Relaxed structures: amorphous Mg0.5Si0.5O1.09N0.27 on 4H-SiC

The learned potential PET-MAD made the insulator by melting and quenching. DFT then relaxed each cell, the stacks only partly.

A periodic stack with two interfaces, and hydrogen caps where the channel is cut (C120H24Mg25N16O63Si145), relaxed in r2SCAN:
393
Lattice="9.2284 5.328 0 -9.2284 5.328 0 0 0 45.4622" pbc="T T T"
Si -1.53 7.979 0.024
Si -1.513 2.683 0.073
Si 3.025 5.337 0.078
Si 6.175 5.358 0.087
C 3.077 1.796 0.547
C -4.625 4.436 0.505
C -7.687 4.45 0.649
C 4.606 4.489 0.648
C -3.117 7.141 0.59
C 0.02 7.105 0.607
C 3.081 7.124 0.602
C -1.547 9.752 0.628
C -3.061 1.799 0.662
C -0.002 1.764 0.656
C 1.507 4.444 0.652
C -1.559 4.467 0.665
Si -3.072 1.782 2.535
Si 0.004 1.771 2.514
Si 3.074 1.778 2.481
Si -7.689 4.444 2.517
Si -4.616 4.437 2.479
Si -1.539 4.446 2.526
Si 1.523 4.438 2.518
Si 4.614 4.444 2.53
Si -3.089 7.113 2.5
Si 0.009 7.099 2.509
Si 3.076 7.11 2.51
Si -1.537 9.764 2.518
C -1.538 0.888 3.142
C 1.538 0.888 3.142
C -6.152 3.552 3.142
C -3.076 3.552 3.142
C 0 3.552 3.142
C 3.076 3.552 3.142
C 6.152 3.552 3.142
C -4.614 6.216 3.142
C -1.538 6.216 3.142
C 1.538 6.216 3.142
C 4.614 6.216 3.142
C 0 8.88 3.142
Si -1.538 0.888 5.036
Si 1.538 0.888 5.036
Si -6.152 3.552 5.036
Si -3.076 3.552 5.036
Si 0 3.552 5.036
Si 3.076 3.552 5.036
Si 6.152 3.552 5.036
Si -4.614 6.216 5.036
Si -1.538 6.216 5.036
Si 1.538 6.216 5.036
Si 4.614 6.216 5.036
Si 0 8.88 5.036
C -3.076 1.776 5.666
C 0 1.776 5.666
C 3.076 1.776 5.666
C -7.69 4.44 5.666
C -4.614 4.44 5.666
C -1.538 4.44 5.666
C 1.538 4.44 5.666
C 4.614 4.44 5.666
C 7.69 4.44 5.666
C -3.076 7.104 5.666
C 0 7.104 5.666
C 3.076 7.104 5.666
Si -3.076 1.776 7.554
Si 0 1.776 7.554
Si 3.076 1.776 7.554
Si -7.69 4.44 7.554
Si -4.614 4.44 7.554
Si -1.538 4.44 7.554
Si 1.538 4.44 7.554
Si 4.614 4.44 7.554
Si 7.69 4.44 7.554
Si -3.076 7.104 7.554
Si 0 7.104 7.554
Si 3.076 7.104 7.554
C 0 0 8.178
C -4.614 2.664 8.178
C -1.538 2.664 8.178
C 1.538 2.664 8.178
C 4.614 2.664 8.178
C -6.152 5.328 8.178
C -3.076 5.328 8.178
C 0 5.328 8.178
C 3.076 5.328 8.178
C 6.152 5.328 8.178
C -1.538 7.992 8.178
C 1.538 7.992 8.178
Si 0 0 10.071
Si -4.614 2.664 10.071
Si -1.538 2.664 10.071
Si 1.538 2.664 10.071
Si 4.614 2.664 10.071
Si -6.152 5.328 10.071
Si -3.076 5.328 10.071
Si 0 5.328 10.071
Si 3.076 5.328 10.071
Si 6.152 5.328 10.071
Si -1.538 7.992 10.071
Si 1.538 7.992 10.071
C -3.076 1.776 10.702
C 0 1.776 10.702
C 3.076 1.776 10.702
C -7.69 4.44 10.702
C -4.614 4.44 10.702
C -1.538 4.44 10.702
C 1.538 4.44 10.702
C 4.614 4.44 10.702
C 7.69 4.44 10.702
C -3.076 7.104 10.702
C 0 7.104 10.702
C 3.076 7.104 10.702
H -3.076 1.776 11.772
H 0 1.776 11.772
H 3.076 1.776 11.772
H -7.69 4.44 11.772
H -4.614 4.44 11.772
H -1.538 4.44 11.772
H 1.538 4.44 11.772
H 4.614 4.44 11.772
H 7.69 4.44 11.772
H -3.076 7.104 11.772
H 0 7.104 11.772
H 3.076 7.104 11.772
H -3.076 1.776 15.632
H 0 1.776 15.632
H 3.076 1.776 15.632
H -7.69 4.44 15.632
H -4.614 4.44 15.632
H -1.538 4.44 15.632
H 1.538 4.44 15.632
H 4.614 4.44 15.632
H 7.69 4.44 15.632
H -3.076 7.104 15.632
H 0 7.104 15.632
H 3.076 7.104 15.632
C -3.076 1.776 16.702
C 0 1.776 16.702
C 3.076 1.776 16.702
C -7.69 4.44 16.702
C -4.614 4.44 16.702
C -1.538 4.44 16.702
C 1.538 4.44 16.702
C 4.614 4.44 16.702
C 7.69 4.44 16.702
C -3.076 7.104 16.702
C 0 7.104 16.702
C 3.076 7.104 16.702
Si 0 0 17.333
Si -4.614 2.664 17.333
Si -1.538 2.664 17.333
Si 1.538 2.664 17.333
Si 4.614 2.664 17.333
Si -6.152 5.328 17.333
Si -3.076 5.328 17.333
Si 0 5.328 17.333
Si 3.076 5.328 17.333
Si 6.152 5.328 17.333
Si -1.538 7.992 17.333
Si 1.538 7.992 17.333
C 0 0 19.227
C -4.614 2.664 19.227
C -1.538 2.664 19.227
C 1.538 2.664 19.227
C 4.614 2.664 19.227
C -6.152 5.328 19.227
C -3.076 5.328 19.227
C 0 5.328 19.227
C 3.076 5.328 19.227
C 6.152 5.328 19.227
C -1.538 7.992 19.227
C 1.538 7.992 19.227
Si -3.076 1.776 19.85
Si 0 1.776 19.85
Si 3.076 1.776 19.85
Si -7.69 4.44 19.85
Si -4.614 4.44 19.85
Si -1.538 4.44 19.85
Si 1.538 4.44 19.85
Si 4.614 4.44 19.85
Si 7.69 4.44 19.85
Si -3.076 7.104 19.85
Si 0 7.104 19.85
Si 3.076 7.104 19.85
C -3.076 1.776 21.738
C 0 1.776 21.738
C 3.076 1.776 21.738
C -7.69 4.44 21.738
C -4.614 4.44 21.738
C -1.538 4.44 21.738
C 1.538 4.44 21.738
C 4.614 4.44 21.738
C 7.69 4.44 21.738
C -3.076 7.104 21.738
C 0 7.104 21.738
C 3.076 7.104 21.738
Si -1.538 0.888 22.369
Si 1.538 0.888 22.369
Si -6.152 3.552 22.369
Si -3.076 3.552 22.369
Si 0 3.552 22.369
Si 3.076 3.552 22.369
Si 6.152 3.552 22.369
Si -4.614 6.216 22.369
Si -1.538 6.216 22.369
Si 1.538 6.216 22.369
Si 4.614 6.216 22.369
Si 0 8.88 22.369
C -1.538 0.888 24.262
C 1.538 0.888 24.262
C -6.152 3.552 24.262
C -3.076 3.552 24.262
C 0 3.552 24.262
C 3.076 3.552 24.262
C 6.152 3.552 24.262
C -4.614 6.216 24.262
C -1.538 6.216 24.262
C 1.538 6.216 24.262
C 4.614 6.216 24.262
C 0 8.88 24.262
Si -0.003 1.769 24.861
Si -7.691 4.444 24.913
Si -4.616 4.438 24.857
Si -1.533 4.445 24.887
Si 1.536 4.441 24.897
Si 4.617 4.433 24.905
Si -6.154 7.093 24.901
Si -3.073 7.101 24.928
Si 0.002 7.106 24.907
Si 3.072 7.099 24.871
Si 6.154 7.099 24.869
Si -1.53 9.757 24.92
C -0.012 1.764 26.719
C -4.609 4.412 26.71
C 3.077 7.085 26.73
C 6.164 7.088 26.748
C -1.519 4.447 26.788
C 1.535 4.428 26.798
C 4.627 4.413 26.8
C -7.686 4.451 26.841
C -6.163 7.065 26.806
C 0.022 7.105 26.788
C -1.512 9.738 26.843
C -3.073 7.079 26.866
Si -1.536 2.662 27.325
Si 4.611 7.953 27.288
Si 0 0.031 27.429
Si 1.518 2.643 27.358
Si -6.107 5.275 27.437
Si -3.087 5.268 27.383
Si 3.082 5.319 27.398
Si 6.177 5.317 27.408
Si 0.02 5.351 27.425
Si -4.646 7.959 27.441
Si 1.576 7.984 27.428
Si -1.499 7.948 27.538
O -4.598 2.684 28.948
O -1.389 2.632 28.984
O 1.297 2.553 28.977
O -3.206 4.944 29.02
O 3.092 5.408 29.001
O 6.23 5.385 29.024
O 1.687 8.023 29.038
O -0.004 0.294 29.145
O -5.838 5.042 29.084
O 0.012 5.495 29.089
O -4.819 7.837 29.051
N -1.37 7.89 29.268
Si -0.033 1.954 29.712
Si -4.543 4.197 29.667
Mg 4.665 5.834 30.06
Si -0.743 6.553 30.169
Mg 6.826 3.987 30.261
Mg 2.035 6.456 30.289
Mg 0.608 9.045 30.322
Si 4.143 2.685 30.65
Mg -1.984 3.753 30.912
O 5.071 3.987 30.998
O -4.171 3.776 31.169
O -1.536 5.629 31.23
O 0.403 7.199 31.152
N -0.295 2.354 31.299
O 2.752 3.148 31.268
O -4.546 6.617 31.344
O 3.554 6.358 31.549
O -7.846 4.872 31.723
O 7.683 4.471 31.915
Mg -0.315 0.607 32.237
Mg 1.278 3.076 32.42
Mg 3.948 4.606 32.562
Mg 4.055 7.905 32.563
Si -4.412 6.456 32.99
Mg -1.231 6.538 33.134
Si -7.167 4.626 33.163
Si 7.116 4.478 33.502
O -3.029 5.776 33.511
O -4.716 7.91 33.549
O 2.235 8.394 33.548
N -5.562 5.293 33.705
O -3.644 2.579 33.779
O 2.328 4.309 33.793
N 5.532 5.086 33.831
N 7.84 6.109 34.04
N -1.45 8.397 34.198
O 0.279 2.949 34.339
N -7.965 5.717 34.264
O 0.192 5.761 34.316
Si 6.156 6.546 34.517
Mg -3.691 4.307 34.637
Si 1.01 4.427 34.775
Si -0.037 1.345 34.921
Mg 3.878 3.59 35.053
Si -6.466 5.924 35.087
Mg 1.249 7.445 35.076
O 2.939 1.987 35.814
Si -1.481 8.298 35.874
N 6.123 6.734 36.179
N 1.516 4.521 36.383
O -6.378 4.851 36.392
O 0.043 1.25 36.512
O 2.571 7.03 36.515
O 0.04 8.299 36.54
O -3.749 4.694 36.555
O -2.161 6.995 36.64
O 6.781 4.057 36.655
O -0.989 3.661 36.794
N 4.244 4.579 36.815
Si 5.75 5.353 37.03
Si 2.817 5.497 37.045
Mg -2.008 5.185 37.332
Si -5.054 4.979 37.434
Mg -1.671 1.944 37.541
Mg 1.711 1.435 37.615
Si 0.35 4.104 37.607
Mg -3.755 7.956 37.664
Mg 1.944 8.714 37.903
O -5.068 6.497 38.083
Mg -0.8 7.492 38.294
N -0.185 5.495 38.444
O 1.134 3.048 38.599
O 6.123 5.588 38.584
O -5.413 4.062 38.697
O 2.555 5.587 38.677
O -7.937 5.148 38.816
O -2.553 7.525 39.249
O -1.588 2.665 39.329
Si 1.129 6.059 39.337
O 0.942 7.688 39.347
Mg -5.324 5.759 39.927
Mg 5.727 5.337 40.392
Si -8.105 5.388 40.407
Mg 1.515 3.518 40.506
Si -1.287 2.094 40.75
O -0.378 0.666 40.757
O -6.984 6.541 40.769
O 1.266 5.613 40.885
Si -2.842 7.524 40.854
O -4.248 6.781 41.194
O -2.664 9.075 41.34
N 1.394 9.447 41.513
O -0.272 3.189 41.571
O 3.091 3.575 41.618
O -1.643 6.589 41.597
N 6.652 6.814 41.631
Mg 1.19 7.447 41.568
O 4.527 5.592 42.074
Mg 7.811 4.962 42.373
Mg -6.044 7.086 42.453
Si 3.698 4.369 42.831
Si 5.59 6.619 42.861
Si -0.05 3.467 43.191
Si -1.574 6.201 43.167
Si 1.439 9.765 43.153
N 1.388 2.782 43.709
O 4.398 3.083 43.748
N -0.236 5.204 43.662
O -6.41 5.305 43.731
O -2.932 5.508 43.795
O 4.82 7.734 43.769
O 1.632 8.19 43.786
N 0.042 10.45 43.761
O -1.388 2.77 43.902
O 2.954 5.306 43.913
O 6.261 5.486 43.899
O -1.472 7.708 43.857
Si 1.499 2.675 45.387
Si 4.579 2.763 45.417
Si -6.191 5.341 45.422
Si -0.017 5.319 45.439
Si 9.215 5.324 45.429
Si -3.076 5.354 45.442
Si 4.648 7.954 45.415
Si 1.551 8.018 45.457

A periodic stack with two interfaces, and hydrogen caps where the channel is cut (C120H24Mg25N16O63Si145), relaxed in r2SCAN:
393
Lattice="9.2284 5.328 0 -9.2284 5.328 0 0 0 46.3513" pbc="T T T"
Si 1.518 2.68 0.012
Si 4.594 2.684 0.018
Si -6.124 5.365 0.046
Si -0.014 0.049 0.104
Si -1.551 8.083 0.058
Si 1.555 7.992 0.309
C -3.076 1.776 0.582
C -0.028 1.809 0.642
C -4.614 4.444 0.635
C -7.686 4.463 0.608
C -1.566 4.476 0.578
C 1.521 4.47 0.603
C 4.62 4.463 0.577
C -3.065 7.141 0.624
C -0.015 7.127 0.604
C 3.099 7.115 0.587
C 3.061 1.801 0.672
C 7.703 4.478 0.706
Si -3.073 1.776 2.483
Si -0.014 1.788 2.514
Si 3.077 1.785 2.525
Si -4.604 4.439 2.504
Si -1.544 4.441 2.478
Si 1.536 4.442 2.482
Si 4.612 4.443 2.48
Si -3.075 7.108 2.506
Si -0.006 7.098 2.541
Si 3.088 7.1 2.517
Si -7.685 4.447 2.554
Si 7.682 4.45 2.555
C -1.538 0.888 3.142
C 1.538 0.888 3.142
C -6.152 3.552 3.142
C -3.076 3.552 3.142
C 0 3.552 3.142
C 3.076 3.552 3.142
C 6.152 3.552 3.142
C -4.614 6.216 3.142
C -1.538 6.216 3.142
C 1.538 6.216 3.142
C 4.614 6.216 3.142
C 0 8.88 3.142
Si -1.538 0.888 5.036
Si 1.538 0.888 5.036
Si -6.152 3.552 5.036
Si -3.076 3.552 5.036
Si 0 3.552 5.036
Si 3.076 3.552 5.036
Si 6.152 3.552 5.036
Si -4.614 6.216 5.036
Si -1.538 6.216 5.036
Si 1.538 6.216 5.036
Si 4.614 6.216 5.036
Si 0 8.88 5.036
C -3.076 1.776 5.666
C 0 1.776 5.666
C 3.076 1.776 5.666
C -7.69 4.44 5.666
C -4.614 4.44 5.666
C -1.538 4.44 5.666
C 1.538 4.44 5.666
C 4.614 4.44 5.666
C 7.69 4.44 5.666
C -3.076 7.104 5.666
C 0 7.104 5.666
C 3.076 7.104 5.666
Si -3.076 1.776 7.554
Si 0 1.776 7.554
Si 3.076 1.776 7.554
Si -7.69 4.44 7.554
Si -4.614 4.44 7.554
Si -1.538 4.44 7.554
Si 1.538 4.44 7.554
Si 4.614 4.44 7.554
Si 7.69 4.44 7.554
Si -3.076 7.104 7.554
Si 0 7.104 7.554
Si 3.076 7.104 7.554
C 0 0 8.178
C -4.614 2.664 8.178
C -1.538 2.664 8.178
C 1.538 2.664 8.178
C 4.614 2.664 8.178
C -6.152 5.328 8.178
C -3.076 5.328 8.178
C 0 5.328 8.178
C 3.076 5.328 8.178
C 6.152 5.328 8.178
C -1.538 7.992 8.178
C 1.538 7.992 8.178
Si 0 0 10.071
Si -4.614 2.664 10.071
Si -1.538 2.664 10.071
Si 1.538 2.664 10.071
Si 4.614 2.664 10.071
Si -6.152 5.328 10.071
Si -3.076 5.328 10.071
Si 0 5.328 10.071
Si 3.076 5.328 10.071
Si 6.152 5.328 10.071
Si -1.538 7.992 10.071
Si 1.538 7.992 10.071
C -3.076 1.776 10.702
C 0 1.776 10.702
C 3.076 1.776 10.702
C -7.69 4.44 10.702
C -4.614 4.44 10.702
C -1.538 4.44 10.702
C 1.538 4.44 10.702
C 4.614 4.44 10.702
C 7.69 4.44 10.702
C -3.076 7.104 10.702
C 0 7.104 10.702
C 3.076 7.104 10.702
H -3.076 1.776 11.772
H 0 1.776 11.772
H 3.076 1.776 11.772
H -7.69 4.44 11.772
H -4.614 4.44 11.772
H -1.538 4.44 11.772
H 1.538 4.44 11.772
H 4.614 4.44 11.772
H 7.69 4.44 11.772
H -3.076 7.104 11.772
H 0 7.104 11.772
H 3.076 7.104 11.772
H -3.076 1.776 15.632
H 0 1.776 15.632
H 3.076 1.776 15.632
H -7.69 4.44 15.632
H -4.614 4.44 15.632
H -1.538 4.44 15.632
H 1.538 4.44 15.632
H 4.614 4.44 15.632
H 7.69 4.44 15.632
H -3.076 7.104 15.632
H 0 7.104 15.632
H 3.076 7.104 15.632
C -3.076 1.776 16.702
C 0 1.776 16.702
C 3.076 1.776 16.702
C -7.69 4.44 16.702
C -4.614 4.44 16.702
C -1.538 4.44 16.702
C 1.538 4.44 16.702
C 4.614 4.44 16.702
C 7.69 4.44 16.702
C -3.076 7.104 16.702
C 0 7.104 16.702
C 3.076 7.104 16.702
Si 0 0 17.333
Si -4.614 2.664 17.333
Si -1.538 2.664 17.333
Si 1.538 2.664 17.333
Si 4.614 2.664 17.333
Si -6.152 5.328 17.333
Si -3.076 5.328 17.333
Si 0 5.328 17.333
Si 3.076 5.328 17.333
Si 6.152 5.328 17.333
Si -1.538 7.992 17.333
Si 1.538 7.992 17.333
C 0 0 19.227
C -4.614 2.664 19.227
C -1.538 2.664 19.227
C 1.538 2.664 19.227
C 4.614 2.664 19.227
C -6.152 5.328 19.227
C -3.076 5.328 19.227
C 0 5.328 19.227
C 3.076 5.328 19.227
C 6.152 5.328 19.227
C -1.538 7.992 19.227
C 1.538 7.992 19.227
Si -3.076 1.776 19.85
Si 0 1.776 19.85
Si 3.076 1.776 19.85
Si -7.69 4.44 19.85
Si -4.614 4.44 19.85
Si -1.538 4.44 19.85
Si 1.538 4.44 19.85
Si 4.614 4.44 19.85
Si 7.69 4.44 19.85
Si -3.076 7.104 19.85
Si 0 7.104 19.85
Si 3.076 7.104 19.85
C -3.076 1.776 21.738
C 0 1.776 21.738
C 3.076 1.776 21.738
C -7.69 4.44 21.738
C -4.614 4.44 21.738
C -1.538 4.44 21.738
C 1.538 4.44 21.738
C 4.614 4.44 21.738
C 7.69 4.44 21.738
C -3.076 7.104 21.738
C 0 7.104 21.738
C 3.076 7.104 21.738
Si -1.538 0.888 22.369
Si 1.538 0.888 22.369
Si -6.152 3.552 22.369
Si -3.076 3.552 22.369
Si 0 3.552 22.369
Si 3.076 3.552 22.369
Si 6.152 3.552 22.369
Si -4.614 6.216 22.369
Si -1.538 6.216 22.369
Si 1.538 6.216 22.369
Si 4.614 6.216 22.369
Si 0 8.88 22.369
C -1.538 0.888 24.262
C 1.538 0.888 24.262
C -6.152 3.552 24.262
C -3.076 3.552 24.262
C 0 3.552 24.262
C 3.076 3.552 24.262
C 6.152 3.552 24.262
C -4.614 6.216 24.262
C -1.538 6.216 24.262
C 1.538 6.216 24.262
C 4.614 6.216 24.262
C 0 8.88 24.262
Si -4.612 4.448 24.834
Si 6.161 7.095 24.835
Si 0.005 1.775 24.91
Si -7.686 4.439 24.889
Si -1.54 4.427 24.888
Si 1.544 4.43 24.933
Si 4.596 4.434 24.908
Si -6.148 7.103 24.923
Si -3.074 7.106 24.91
Si -0.009 7.095 24.895
Si 3.071 7.094 24.863
Si -1.53 9.755 24.909
C -4.596 4.446 26.684
C 3.073 7.093 26.736
C 6.167 7.056 26.685
C 0.018 1.748 26.806
C -1.558 4.381 26.774
C 1.549 4.403 26.842
C 4.571 4.43 26.826
C -3.069 7.1 26.807
C -0.015 7.061 26.767
C -1.52 9.725 26.823
C 1.562 9.742 26.794
C -6.133 7.081 26.853
Si -4.596 2.663 27.202
Si -6.101 5.289 27.343
Si -3.058 5.322 27.348
Si 6.145 5.282 27.274
Si 1.515 7.94 27.316
Si -1.525 2.598 27.37
Si -0.022 5.265 27.435
Si 1.537 2.621 27.545
Si 3.025 5.366 27.496
Si -1.518 7.929 27.513
Si -4.596 7.99 27.504
Si 0.028 10.628 27.464
N -4.32 2.791 28.879
O -1.677 2.258 29.047
O -0.157 5.183 28.992
O -3.214 5.277 29.018
O 6.061 5.435 28.954
O 1.487 7.896 28.968
O 4.666 2.748 29.146
O -5.831 5.103 29.1
O -9.032 5.239 29.063
O 2.888 5.682 29.141
O -1.578 7.858 29.145
O 1.563 2.428 29.152
Si 6.062 7.009 29.452
Si -4.388 4.329 29.627
Mg 1.677 9.609 30.003
Si 2.104 6.792 30.113
Mg -2.897 8.964 30.125
Mg 3.141 1.935 30.152
Mg -0.911 6.119 30.43
Mg -0.16 1.205 30.59
O 5.618 6.871 30.973
N 2.942 7.966 31.013
O 0.934 6.386 31.124
O -4.138 4.098 31.206
O 7.778 5.019 31.379
O -7.695 5.649 31.372
Si 4.474 7.923 31.683
O -1.19 2.385 31.948
O -5.566 6.887 31.997
O -2.76 8.29 32.046
O -1.063 5.148 32.14
O 4.044 4.727 32.632
Mg 6.679 6.471 32.623
Si -1.526 9.225 32.551
Si -6.695 5.902 32.666
Mg 1.802 8.277 32.829
Si -1.208 3.722 32.858
Mg 4.674 2.936 32.977
Mg 0.633 5.651 33.138
O -0.238 8.41 33.111
N 4.777 7.328 33.231
O -6.224 4.476 33.286
Si 3.772 5.971 33.595
O 2.267 6.546 33.599
O 0.271 3.643 33.708
O 1.676 1.401 33.761
O 7.173 4.864 33.86
O -2.38 3.806 33.962
Mg -4.418 3.719 34.379
Si 0.714 2.325 34.647
O 4.293 2.54 34.822
O -0.711 1.512 34.863
Mg -0.789 7.878 35.141
O 4.093 5.389 35.163
O 0.214 6.21 35.173
Si 7.88 5.421 35.28
Mg -2.208 5.083 35.455
O -2.499 7.131 35.528
N -4.248 5.227 35.73
Si -4.102 6.873 35.795
O -0.32 9.648 35.798
N 1.378 2.782 36.099
Mg 3.297 3.628 36.119
O 4.803 7.717 36.097
O 6.608 5.672 36.286
Si 4.979 6.161 36.336
O -0.802 4.55 36.775
Si 0.248 5.904 36.77
Mg -4.858 3.997 37.108
Si 0.436 3.513 37.263
O -4.701 7.601 37.289
O 1.412 4.922 37.536
N -0.153 7.273 37.605
Mg 0.658 9.221 37.56
O 4.595 5.356 37.682
O 2.57 9.077 38.042
O -0.274 2.625 38.407
Mg 6.617 4.914 38.425
O 8.727 5.257 38.368
O -2.54 8.124 38.609
N -4.067 3.82 38.936
Si -4.16 7.706 38.85
Si -1.119 7.248 38.994
Si -0.519 1.248 39.312
Mg 3.245 5.198 39.263
Si -5.791 3.419 39.405
O -1.717 5.711 39.353
O 4.555 3.643 39.716
Si -3.161 5.002 39.818
O 3.564 7.144 39.756
N -4.238 6.386 39.921
N 7.111 6.423 40.003
O 1.915 3.909 40.117
N -0.375 8.188 40.223
Mg -3.766 2.381 40.415
N 0.68 1.284 40.519
N -6.268 4.351 40.759
Si 1.15 2.825 40.931
Mg 0.995 9.859 40.918
Si -5 5.337 41.287
N -3.471 4.371 41.45
O 6.611 4.124 41.543
Si 6.797 5.784 41.535
Mg -4.051 7.916 41.481
Si -1.296 8.338 41.581
O 5.438 6.493 42.043
O -2.157 7.119 42.138
O 0.632 3.301 42.366
N -5.186 6.534 42.46
O -0.369 9.073 42.733
O 7.879 5.93 42.773
Mg -3.167 3.678 43.492
Mg -0.089 1.942 43.665
Mg 1.464 4.411 43.811
Mg 4.618 6.205 43.76
Mg -1.611 6.434 43.825
Si 7.949 4.589 43.934
Si -4.798 6.307 44.053
N 3.041 5.359 44.526
O -4.484 2.645 44.647
O -1.608 2.777 44.633
N -3.302 5.495 44.556
O 6.436 5.154 44.67
O -0.09 5.46 44.655
O -4.679 7.809 44.75
O 1.374 2.665 44.766
O 9.132 5.361 44.8
O -6.034 5.46 44.779
O -1.466 8.323 44.756
Si 3.055 5.323 46.175
Si -4.59 2.692 46.271
Si -1.567 2.709 46.264
Si -0.017 5.336 46.288
Si 6.187 5.313 46.343
Si -3.119 5.367 46.28
